Relaxed structures from a DFT study of these cases:
- (cyclopentadienyl)tris(dimethylamido)hafnium adsorbed on a full inhibitor layer of hexafluoroacetylacetone (enol) (bound by Hhfac + NH2* → C5HO2F6* + NH3; 1.7 per nm²) on amorphous Si3N4 with 4.3 NH2 and 4.3 NH per nm²
- the reaction N-H* + HfCp(NMe2)3 → N-Hf(C5H5)(NMe2)2* + HNMe2 (HfCp(NMe2)3 = (cyclopentadienyl)tris(dimethylamido)hafnium) at a full inhibitor layer of hexafluoroacetylacetone (enol) (bound by Hhfac + NH2* → C5HO2F6* + NH3; 1.7 per nm²) on amorphous Si3N4 with 4.3 NH2 and 4.3 NH per nm²
- the reaction [C5HF6O2]* + HfCp(NMe2)3 → NMe2* + [C5HF6O2]Hf(C5H5)(NMe2)2 (HfCp(NMe2)3 = (cyclopentadienyl)tris(dimethylamido)hafnium) at a full inhibitor layer of hexafluoroacetylacetone (enol) (bound by Hhfac + NH2* → C5HO2F6* + NH3; 1.7 per nm²) on amorphous Si3N4 with 4.3 NH2 and 4.3 NH per nm²
- (cyclopentadienyl)tris(dimethylamido)hafnium adsorbed on a full inhibitor layer of hexafluoroacetylacetone (enol) (bound by Hhfac + NH2* → C5HO2F6* + NH3; 1.7 per nm²), less one molecule per cell, on amorphous Si3N4 with 4.3 NH2 and 4.3 NH per nm²
- the reaction N-H* + HfCp(NMe2)3 → N-Hf(C5H5)(NMe2)2* + HNMe2 (HfCp(NMe2)3 = (cyclopentadienyl)tris(dimethylamido)hafnium) at a full inhibitor layer of hexafluoroacetylacetone (enol) (bound by Hhfac + NH2* → C5HO2F6* + NH3; 1.7 per nm²), less one molecule per cell, on amorphous Si3N4 with 4.3 NH2 and 4.3 NH per nm²
- the reaction [C5HF6O2]* + HfCp(NMe2)3 → NMe2* + [C5HF6O2]Hf(C5H5)(NMe2)2 (HfCp(NMe2)3 = (cyclopentadienyl)tris(dimethylamido)hafnium) at a full inhibitor layer of hexafluoroacetylacetone (enol) (bound by Hhfac + NH2* → C5HO2F6* + NH3; 1.7 per nm²), less one molecule per cell, on amorphous Si3N4 with 4.3 NH2 and 4.3 NH per nm²

They can include metastable forms and reference structures, such as a clean host or a free molecule. Learned potentials proposed many of the starting structures, and made any amorphous part.

A slab (C16F6H50HfN48O2Si31), relaxed in r2SCAN+rVV10 with the first 39 atoms held:
154
Lattice="10.7284 0 0 0.5929 10.8538 0 0 0 27.5" pbc="T T F"
H 2.188 4.547 6
H 5.754 2.33 6.18
H 10.494 4.261 6.169
H 3.997 7.335 6.398
H 6.981 8.052 6.417
H 3.483 2.948 6.589
H 6.258 10.457 6.727
H 5.228 4.859 6.786
Si 1.007 4.577 6.898
H 1.956 8.568 7.009
H 10.335 1.802 7.178
N 3.734 6.919 7.282
Si 5.192 1.868 7.478
N 3.711 2.662 7.536
N 8.811 6.255 7.483
H 2.967 10.382 7.474
N 5.474 0.144 7.553
H 8.732 0.884 7.605
H 11.187 8.916 7.608
N 0.959 6.191 7.706
Si 7.428 7.49 7.714
N 8.138 0.096 7.828
Si 4.791 5.75 7.882
Si 2.231 7.385 7.867
N 10.335 8.554 8.019
N 1.193 3.546 8.275
Si 10.277 6.88 8.401
N 3.258 10.443 8.433
Si 10.619 2.415 8.501
N 6.178 6.616 8.522
Si 6.697 0.455 8.707
N 6.376 2.136 8.839
Si 2.889 3.427 8.774
Si 9.291 9.658 8.783
Si 8.696 4.95 8.914
N 7.897 8.588 8.904
N 9.094 3.269 8.985
N 3.942 4.813 9.137
N 2.371 7.853 9.543
Si 2.261 0.794 9.615
N 0.538 1.135 9.561
Si 3.482 9.26 9.632
Si 7.496 3.032 9.838
N 9.795 5.973 9.782
N 7.277 4.745 9.897
N 3.086 2.255 9.99
N 4.979 8.634 9.993
Si 6.638 8.921 10.04
Si 6.43 6.21 10.223
N 7.106 10.533 10.347
N 9.647 10.5 10.317
Si 3.925 5.088 10.823
N 3.412 10.558 10.819
Si 10.521 0.26 10.892
Si 1.971 7.057 11.1
N 7.004 7.615 11.132
N 5.01 6.279 11.243
N 2.298 5.334 11.271
Si 10.016 5.755 11.441
N 7.793 2.457 11.452
Si 8.428 10.31 11.513
Si 3.667 2.441 11.613
N 4.639 3.787 11.602
Si 4.73 7.944 11.612
N 0.956 9.679 11.621
N 10.507 4.115 11.774
N 0.388 7.04 11.763
N 3.044 7.987 12.136
N 4.746 1.261 12.236
N 10.486 1.357 12.264
Si 9.431 2.779 12.263
Si 4.376 10.708 12.27
Si 1.425 4.236 12.35
Si 10.636 8.558 12.422
N 8.962 8.845 12.396
Si 6.464 1.764 12.546
N 2.206 2.687 12.536
H 5.116 3.994 12.476
N 8.717 6.037 12.509
Si 7.877 7.514 12.621
N 5.235 9.28 12.609
Si 2.145 9.349 12.829
N 7.393 0.37 12.884
H 8.485 5.277 13.139
Si 1.291 1.383 13.167
N 2.92 10.829 13.33
H 5.849 9.149 13.407
N 6.217 2.839 13.836
H 8.01 10.722 13.758
N 9.052 3.256 13.885
H 6.132 7.042 13.86
N 0.871 8.776 13.881
N 1.352 4.806 13.984
H 4.65 5.527 14.104
H 1.143 5.791 14.083
N 6.984 7.562 14.077
H 6.97 3.404 14.197
H 9.866 3.681 14.323
H 8.71 2.523 14.492
H 5.431 2.714 14.459
H 2.166 4.581 14.543
H 1.03 8.032 14.546
O 0.75 1.779 14.715
H 6.255 10.829 14.864
H 2.885 7.025 14.951
H 6.056 5.234 15.147
H 8.916 6.042 15.069
O 3.576 2.241 15.233
C 4.999 5.514 15.153
H 9.106 8.377 15.162
H 10.561 6.477 15.574
H 3.981 9.702 15.619
H 4.455 4.702 15.655
F 9.386 0.583 15.788
N 4.787 6.793 15.807
C 6.083 10.351 15.815
C 9.502 6.512 15.852
C 3.366 6.998 15.943
C 0.849 1.462 15.968
N 9.044 7.9 16.062
Hf 6.523 7.838 16.208
C 4.868 9.771 16.231
C 3.23 1.936 16.358
H 10.882 8.916 16.402
H 2.898 6.173 16.506
H 3.126 7.925 16.461
C 10.201 1.282 16.596
C 1.941 1.441 16.768
F 9.625 2.485 16.791
H 9.367 5.956 16.777
C 7.006 10.244 16.881
H 8.013 10.627 16.873
C 10.006 8.577 16.961
F 5.43 2.448 17.126
H 9.551 9.433 17.45
C 4.178 2.273 17.537
H 5.443 5.149 17.495
C 5.036 9.313 17.563
H 10.331 7.877 17.728
F 10.244 0.663 17.783
H 1.8 1.186 17.808
N 6.989 6.546 17.776
C 6.353 9.618 17.967
F 3.752 3.433 18.092
C 6.227 5.389 18.202
H 4.298 8.807 18.167
H 6.87 4.502 18.317
F 4.167 1.349 18.504
H 8.462 7.785 18.646
C 7.945 6.845 18.82
H 8.708 6.056 18.936
H 6.784 9.399 18.932
H 5.751 5.561 19.182
H 7.444 6.93 19.798

A slab (C14F6H43HfN47O2Si31), relaxed in r2SCAN+rVV10 with the first 39 atoms held:
144
Lattice="10.7284 0 0 0.5929 10.8538 0 0 0 27.5" pbc="T T F"
H 2.188 4.547 6
H 5.754 2.33 6.18
H 10.494 4.261 6.169
H 3.997 7.335 6.398
H 6.981 8.052 6.417
H 3.483 2.948 6.589
H 6.258 10.457 6.727
H 5.228 4.859 6.786
Si 1.007 4.577 6.898
H 1.956 8.568 7.009
H 10.335 1.802 7.178
N 3.734 6.919 7.282
Si 5.192 1.868 7.478
N 3.711 2.662 7.536
N 8.811 6.255 7.483
H 2.967 10.382 7.474
N 5.474 0.144 7.553
H 8.732 0.884 7.605
H 11.187 8.916 7.608
N 0.959 6.191 7.706
Si 7.428 7.49 7.714
N 8.138 0.096 7.828
Si 4.791 5.75 7.882
Si 2.231 7.385 7.867
N 10.335 8.554 8.019
N 1.193 3.546 8.275
Si 10.277 6.88 8.401
N 3.258 10.443 8.433
Si 10.619 2.415 8.501
N 6.178 6.616 8.522
Si 6.697 0.455 8.707
N 6.376 2.136 8.839
Si 2.889 3.427 8.774
Si 9.291 9.658 8.783
Si 8.696 4.95 8.914
N 7.897 8.588 8.904
N 9.094 3.269 8.985
N 3.942 4.813 9.137
N 2.371 7.853 9.543
Si 2.26 0.796 9.615
N 0.537 1.132 9.56
Si 3.482 9.261 9.632
Si 7.5 3.028 9.839
N 9.797 5.969 9.782
N 7.275 4.74 9.893
N 3.077 2.261 9.998
N 4.978 8.633 10.003
Si 6.64 8.915 10.037
Si 6.429 6.202 10.217
N 7.1 10.529 10.341
N 9.644 10.509 10.322
Si 3.92 5.095 10.827
N 3.415 10.562 10.815
Si 10.526 0.256 10.897
Si 1.961 7.066 11.105
N 7.036 7.593 11.095
N 5.014 6.282 11.247
N 2.296 5.342 11.289
Si 10.024 5.749 11.44
N 7.801 2.457 11.458
Si 8.418 10.33 11.512
Si 3.661 2.451 11.622
N 4.636 3.794 11.603
Si 4.714 7.942 11.614
N 0.954 9.671 11.622
N 10.512 4.11 11.776
N 11.105 7.05 11.763
N 3.04 7.992 12.138
N 4.743 1.271 12.242
N 10.504 1.354 12.269
Si 9.441 2.772 12.273
Si 4.382 10.711 12.261
Si 1.42 4.246 12.376
Si 10.62 8.567 12.439
N 8.938 8.858 12.4
H 5.109 4.001 12.48
N 8.728 6.026 12.512
Si 6.461 1.786 12.553
N 2.214 2.701 12.569
Si 7.891 7.501 12.574
N 5.264 9.283 12.589
Si 2.138 9.349 12.839
N 7.389 0.393 12.891
Si 1.302 1.38 13.179
H 8.547 5.31 13.207
N 2.935 10.822 13.329
H 5.735 9.117 13.469
H 7.821 10.656 13.692
N 6.212 2.891 13.825
H 6.264 6.679 13.798
N 9.077 3.214 13.907
N 0.862 8.794 13.881
N 1.289 4.811 14.006
N 6.937 7.433 14
H 1.003 5.773 14.135
H 6.985 3.423 14.198
H 9.888 3.65 14.34
H 8.755 2.464 14.506
H 5.452 2.736 14.476
H 2.071 4.602 14.611
H 0.955 8.135 14.64
H 3.006 7.033 14.657
O 0.829 1.74 14.76
H 4.258 4.952 14.787
H 5.247 10.407 15.344
O 3.621 2.238 15.397
H 9.25 6.109 15.422
F 9.583 0.157 15.497
H 7.96 10.326 15.476
C 3.383 7.347 15.64
H 3.478 8.435 15.615
C 4.497 5.261 15.817
C 0.916 1.217 15.947
N 4.648 6.703 15.922
Hf 6.504 7.53 16.018
H 5.411 4.742 16.114
C 5.846 9.984 16.141
C 7.263 9.932 16.196
H 9.165 4.637 16.401
C 9.026 5.727 16.422
H 2.618 7.086 16.393
C 10.287 0.746 16.463
C 3.249 1.825 16.478
H 3.682 4.906 16.464
C 1.984 1.201 16.783
N 7.676 6.074 16.811
F 9.569 1.808 16.891
H 9.773 6.135 17.123
F 5.436 2.234 17.349
C 5.351 9.38 17.318
C 7.636 9.314 17.412
F 10.984 10.745 17.491
H 4.312 9.248 17.578
C 4.164 2.081 17.711
H 8.647 9.123 17.74
H 1.838 0.794 17.773
H 7.384 4.415 18.084
C 7.325 5.513 18.101
C 6.454 8.968 18.102
F 3.765 3.22 18.321
H 6.298 5.775 18.375
F 4.096 1.105 18.629
H 7.991 5.867 18.904
H 6.398 8.463 19.056

A slab (C5F6H27N45O2Si31), relaxed in r2SCAN+rVV10 with the first 39 atoms held:
116
Lattice="10.7284 0 0 0.5929 10.8538 0 0 0 25" pbc="T T F"
H 2.188 4.547 6
H 5.754 2.33 6.18
H 10.494 4.261 6.169
H 3.997 7.335 6.398
H 6.981 8.052 6.418
H 3.483 2.948 6.589
H 6.258 10.457 6.727
H 5.228 4.859 6.786
Si 1.007 4.577 6.898
H 1.956 8.568 7.009
H 10.335 1.802 7.179
N 3.734 6.919 7.282
Si 5.192 1.868 7.478
N 3.711 2.662 7.536
N 8.811 6.255 7.483
H 2.967 10.382 7.474
N 5.474 0.144 7.553
H 8.732 0.884 7.606
H 11.187 8.916 7.608
N 0.959 6.191 7.706
Si 7.428 7.49 7.714
N 8.138 0.096 7.828
Si 4.791 5.75 7.882
Si 2.231 7.385 7.867
N 10.335 8.554 8.019
N 1.193 3.546 8.275
Si 10.277 6.88 8.401
N 3.258 10.443 8.433
Si 10.619 2.415 8.501
N 6.178 6.616 8.522
Si 6.697 0.455 8.707
N 6.376 2.136 8.839
Si 2.889 3.427 8.774
Si 9.291 9.658 8.783
Si 8.696 4.95 8.914
N 7.897 8.588 8.904
N 9.094 3.269 8.985
N 3.942 4.813 9.137
N 2.371 7.853 9.543
Si 2.263 0.796 9.614
N 0.54 1.131 9.554
Si 3.485 9.259 9.628
Si 7.498 3.029 9.841
N 9.795 5.971 9.785
N 7.274 4.741 9.891
N 3.075 2.262 10.001
N 4.98 8.629 9.998
Si 6.64 8.919 10.039
Si 6.425 6.2 10.217
N 7.103 10.531 10.345
N 9.644 10.515 10.315
Si 3.919 5.094 10.826
N 3.424 10.559 10.81
Si 10.525 0.259 10.886
Si 1.964 7.062 11.103
N 7.03 7.594 11.105
N 5.012 6.283 11.243
N 2.293 5.341 11.275
Si 10.028 5.747 11.442
N 7.796 2.463 11.46
Si 8.424 10.336 11.513
Si 3.66 2.45 11.625
N 4.63 3.797 11.61
Si 4.71 7.942 11.614
N 0.964 9.676 11.609
N 10.519 4.115 11.791
N 11.11 7.047 11.769
N 3.039 7.988 12.138
N 4.748 1.27 12.233
N 10.494 1.357 12.253
Si 9.437 2.778 12.275
Si 4.393 10.708 12.253
Si 1.434 4.254 12.382
Si 10.637 8.573 12.429
N 8.962 8.86 12.376
H 5.101 4.002 12.489
N 8.716 6.018 12.505
Si 6.461 1.78 12.557
N 2.213 2.7 12.579
Si 7.918 7.509 12.551
N 5.256 9.278 12.59
Si 2.149 9.354 12.828
N 7.389 0.387 12.895
Si 1.286 1.381 13.168
H 8.581 5.327 13.234
N 2.937 10.832 13.308
H 5.778 9.121 13.446
H 7.922 10.708 13.749
N 6.201 2.888 13.828
N 9.076 3.216 13.912
N 0.872 8.813 13.875
N 1.361 4.845 14.002
N 7.044 7.645 14.039
H 1.182 5.831 14.132
H 6.988 3.39 14.213
H 9.891 3.641 14.349
H 6.455 6.872 14.32
H 8.768 2.454 14.505
H 5.478 2.661 14.499
H 2.103 4.536 14.617
H 0.969 8.16 14.638
O 0.78 1.705 14.746
H 7.591 7.95 14.833
O 3.66 1.869 15.418
F 6.054 10.772 15.421
F 9.357 0.24 15.538
C 0.858 0.974 15.836
C 3.305 0.821 15.914
F 4.494 9.345 15.903
C 4.962 10.575 16.168
C 1.978 0.494 16.406
C 10.219 0.721 16.444
F 9.702 1.883 16.898
H 2.482 10.654 17.23
F 5.336 10.594 17.462
F 10.855 10.721 17.473

A slab (C16F6H50HfN48O2Si31), relaxed in r2SCAN+rVV10 with the first 39 atoms held:
154
Lattice="10.7284 0 0 0.5929 10.8538 0 0 0 27.5" pbc="T T F"
H 2.188 4.547 6
H 5.754 2.33 6.18
H 10.494 4.261 6.169
H 3.997 7.335 6.398
H 6.981 8.052 6.417
H 3.483 2.948 6.589
H 6.258 10.457 6.727
H 5.228 4.859 6.786
Si 1.007 4.577 6.898
H 1.956 8.568 7.009
H 10.335 1.802 7.178
N 3.734 6.919 7.282
Si 5.192 1.868 7.478
N 3.711 2.662 7.536
N 8.811 6.255 7.483
H 2.967 10.382 7.474
N 5.474 0.144 7.553
H 8.732 0.884 7.605
H 11.187 8.916 7.608
N 0.959 6.191 7.706
Si 7.428 7.49 7.714
N 8.138 0.096 7.828
Si 4.791 5.75 7.882
Si 2.231 7.385 7.867
N 10.335 8.554 8.019
N 1.193 3.546 8.275
Si 10.277 6.88 8.401
N 3.258 10.443 8.433
Si 10.619 2.415 8.501
N 6.178 6.616 8.522
Si 6.697 0.455 8.707
N 6.376 2.136 8.839
Si 2.889 3.427 8.774
Si 9.291 9.658 8.783
Si 8.696 4.95 8.914
N 7.897 8.588 8.904
N 9.094 3.269 8.985
N 3.942 4.813 9.137
N 2.371 7.853 9.543
Si 2.262 0.795 9.617
N 0.539 1.138 9.563
Si 3.489 9.259 9.627
Si 7.498 3.029 9.84
N 9.795 5.969 9.784
N 7.275 4.739 9.893
N 3.073 2.263 10.003
N 4.983 8.624 9.996
Si 6.642 8.915 10.043
Si 6.427 6.199 10.217
N 7.101 10.531 10.346
N 9.642 10.523 10.318
Si 3.922 5.094 10.824
N 3.432 10.558 10.804
Si 10.524 0.269 10.899
Si 1.965 7.062 11.1
N 7.04 7.587 11.101
N 5.014 6.282 11.247
N 2.298 5.34 11.279
Si 10.028 5.746 11.441
N 7.793 2.46 11.462
Si 8.423 10.337 11.514
Si 3.657 2.454 11.627
N 4.642 3.793 11.598
Si 4.707 7.942 11.612
N 0.963 9.676 11.599
N 10.521 4.112 11.788
N 11.109 7.048 11.759
N 3.038 7.988 12.137
N 4.745 1.274 12.249
N 10.49 1.357 12.276
Si 9.441 2.778 12.281
Si 4.388 10.705 12.255
Si 1.433 4.255 12.386
Si 10.636 8.573 12.419
N 8.958 8.862 12.38
Si 6.46 1.779 12.545
H 5.107 4.014 12.473
N 8.724 6.021 12.513
N 2.231 2.716 12.597
Si 7.915 7.506 12.556
N 5.272 9.278 12.578
Si 2.149 9.366 12.816
N 7.391 0.391 12.905
Si 1.278 1.402 13.232
H 8.596 5.327 13.242
N 2.952 10.824 13.301
H 5.746 9.104 13.459
H 7.858 10.673 13.728
N 6.217 2.893 13.824
N 9.061 3.243 13.912
N 0.871 8.811 13.86
N 1.31 4.919 13.982
H 1.057 5.897 14.037
N 7.034 7.638 14.039
H 6.996 3.426 14.185
H 9.915 3.589 14.35
H 6.391 6.907 14.317
H 8.724 2.484 14.493
H 5.488 2.712 14.497
H 2.044 4.703 14.641
H 0.957 8.187 14.648
H 2.874 6.933 14.836
H 7.553 7.955 14.845
H 9.841 0.638 14.852
N 0.884 1.761 14.867
H 2.792 2.581 15.166
H 3.584 9.486 15.298
C 10.642 0.913 15.539
C 3.581 7.27 15.579
C 2.037 2.014 15.716
C 3.971 8.609 15.802
F 9.165 9.421 15.801
H 0.959 10.832 15.898
H 2.507 1.079 16.063
H 10.214 1.435 16.402
H 4.224 5.37 16.544
C 4.314 6.443 16.463
H 1.745 2.589 16.599
F 10.251 3.873 16.772
C 4.949 8.611 16.823
C 9.298 9.196 17.121
C 5.16 7.273 17.238
H 5.44 9.485 17.222
C 10.423 8.179 17.377
O 0.869 8.648 17.364
H 9.02 6.578 17.613
C 10.06 6.859 17.575
F 8.109 8.747 17.565
C 0.328 5.887 17.712
O 1.561 6.076 17.656
F 9.542 10.361 17.72
C 10.587 4.442 17.939
H 5.837 6.946 18.014
Hf 2.838 7.895 17.975
H 1.136 10.718 18.351
F 0.808 3.702 18.513
H 1.929 0.928 18.623
F 9.501 4.407 18.733
H 3.83 5.107 18.79
N 2.907 9.724 18.893
C 1.426 0.013 18.965
H 4.082 0.017 19.122
H 4.814 9.173 19.631
C 4.141 10.034 19.597
N 3.21 6.895 19.723
C 3.669 5.52 19.784
H 1.101 0.198 20.001
H 2.933 4.874 20.285
H 4.61 5.438 20.348
H 3.941 10.327 20.638
H 2.592 8.406 21.046
C 2.987 7.392 21.068
H 2.269 6.757 21.606
H 3.917 7.39 21.658

A slab (C2H32N46Si31), relaxed in r2SCAN+rVV10 with the first 39 atoms held:
111
Lattice="10.7284 0 0 0.5929 10.8538 0 0 0 27.5" pbc="T T F"
H 2.188 4.547 6
H 5.754 2.33 6.18
H 10.494 4.261 6.169
H 3.997 7.335 6.398
H 6.981 8.052 6.417
H 3.483 2.948 6.589
H 6.258 10.457 6.727
H 5.228 4.859 6.786
Si 1.007 4.577 6.898
H 1.956 8.568 7.009
H 10.335 1.802 7.178
N 3.734 6.919 7.282
Si 5.192 1.868 7.478
N 3.711 2.662 7.536
N 8.811 6.255 7.483
H 2.967 10.382 7.474
N 5.474 0.144 7.553
H 8.732 0.884 7.605
H 11.187 8.916 7.608
N 0.959 6.191 7.706
Si 7.428 7.49 7.714
N 8.138 0.096 7.828
Si 4.791 5.75 7.882
Si 2.231 7.385 7.867
N 10.335 8.554 8.019
N 1.193 3.546 8.275
Si 10.277 6.88 8.401
N 3.258 10.443 8.433
Si 10.619 2.415 8.501
N 6.178 6.616 8.522
Si 6.697 0.455 8.707
N 6.376 2.136 8.839
Si 2.889 3.427 8.774
Si 9.291 9.658 8.783
Si 8.696 4.95 8.914
N 7.897 8.588 8.904
N 9.094 3.269 8.985
N 3.942 4.813 9.137
N 2.371 7.853 9.543
Si 2.26 0.794 9.619
N 0.538 1.136 9.562
Si 3.487 9.26 9.628
Si 7.497 3.028 9.839
N 9.797 5.967 9.783
N 7.275 4.74 9.893
N 3.068 2.266 10.008
N 4.98 8.623 9.997
Si 6.64 8.915 10.04
Si 6.425 6.199 10.216
N 7.101 10.53 10.344
N 9.644 10.52 10.317
Si 3.919 5.094 10.824
N 3.43 10.558 10.806
Si 10.524 0.269 10.901
Si 1.965 7.062 11.099
N 7.04 7.587 11.096
N 5.013 6.282 11.249
N 2.294 5.338 11.27
Si 10.034 5.745 11.439
N 7.79 2.459 11.459
Si 8.422 10.339 11.511
Si 3.648 2.451 11.634
N 4.631 3.792 11.603
Si 4.699 7.943 11.612
N 0.965 9.681 11.609
N 10.525 4.113 11.795
N 11.109 7.051 11.753
N 3.034 7.987 12.142
N 4.74 1.271 12.251
N 10.483 1.357 12.274
Si 9.439 2.78 12.278
Si 4.379 10.703 12.263
Si 1.437 4.256 12.391
Si 10.637 8.573 12.418
N 8.958 8.863 12.376
Si 6.453 1.778 12.541
H 5.102 4.011 12.476
N 8.729 6.021 12.508
Si 7.921 7.506 12.541
N 2.224 2.709 12.614
N 5.267 9.274 12.582
Si 2.146 9.363 12.836
N 7.387 0.392 12.902
Si 1.266 1.396 13.247
H 8.596 5.325 13.235
N 2.946 10.824 13.311
H 5.753 9.105 13.457
H 7.838 10.666 13.716
N 6.215 2.898 13.816
N 9.043 3.261 13.902
N 0.863 8.798 13.868
N 1.35 4.945 13.978
H 1.174 5.942 13.992
N 7.033 7.623 14.033
H 6.995 3.436 14.166
H 6.412 6.851 14.241
H 9.898 3.595 14.347
H 8.694 2.505 14.48
H 5.494 2.72 14.497
H 2.13 4.738 14.586
H 0.959 8.143 14.629
H 9.769 0.607 14.775
H 7.617 7.788 14.843
N 0.799 1.747 14.862
H 2.661 2.622 15.266
C 10.501 0.948 15.507
C 1.858 2.101 15.79
H 0.193 0.053 15.987
H 2.293 1.214 16.274
H 9.99 1.536 16.282
H 1.474 2.763 16.575

A molecule (C14F6H18HfN2O2), relaxed in r2SCAN+rVV10:
43
C14F6H18HfN2O2
O -1.231 -1.26 0.428
C -2.466 -1.093 0.563
C -3.168 0.097 0.375
C -2.463 1.245 0.031
O -1.224 1.342 -0.161
C -3.216 2.569 -0.147
F -2.732 3.494 0.694
F -4.531 2.453 0.079
F -3.051 3.024 -1.398
C -3.22 -2.365 0.972
F -3.043 -3.317 0.044
F -2.751 -2.831 2.136
F -4.537 -2.161 1.107
H -4.234 0.133 0.521
Hf 0.472 -0.051 -0.263
C 0.239 0.388 -2.765
C 1.581 0.038 -2.491
C 1.606 -1.32 -2.086
C 0.277 -1.805 -2.116
C -0.564 -0.746 -2.526
H -0.111 1.367 -3.055
H 2.435 0.693 -2.573
H 2.483 -1.884 -1.808
H -0.046 -2.799 -1.849
H -1.64 -0.793 -2.617
C 1.079 2.999 0.608
N 1.475 1.653 0.253
C 2.921 1.591 0.117
H 1.54 3.304 1.558
H 1.404 3.726 -0.151
H 0 3.078 0.712
H 3.422 1.892 1.048
H 3.258 0.577 -0.114
H 3.28 2.263 -0.677
C 2.15 -0.721 2.298
N 1.512 -1.195 1.083
C 1.527 -2.645 1.067
H 3.205 -1.035 2.343
H 2.109 0.364 2.36
H 1.658 -1.133 3.191
H 1.05 -3.041 0.171
H 0.991 -3.061 1.932
H 2.556 -3.033 1.105
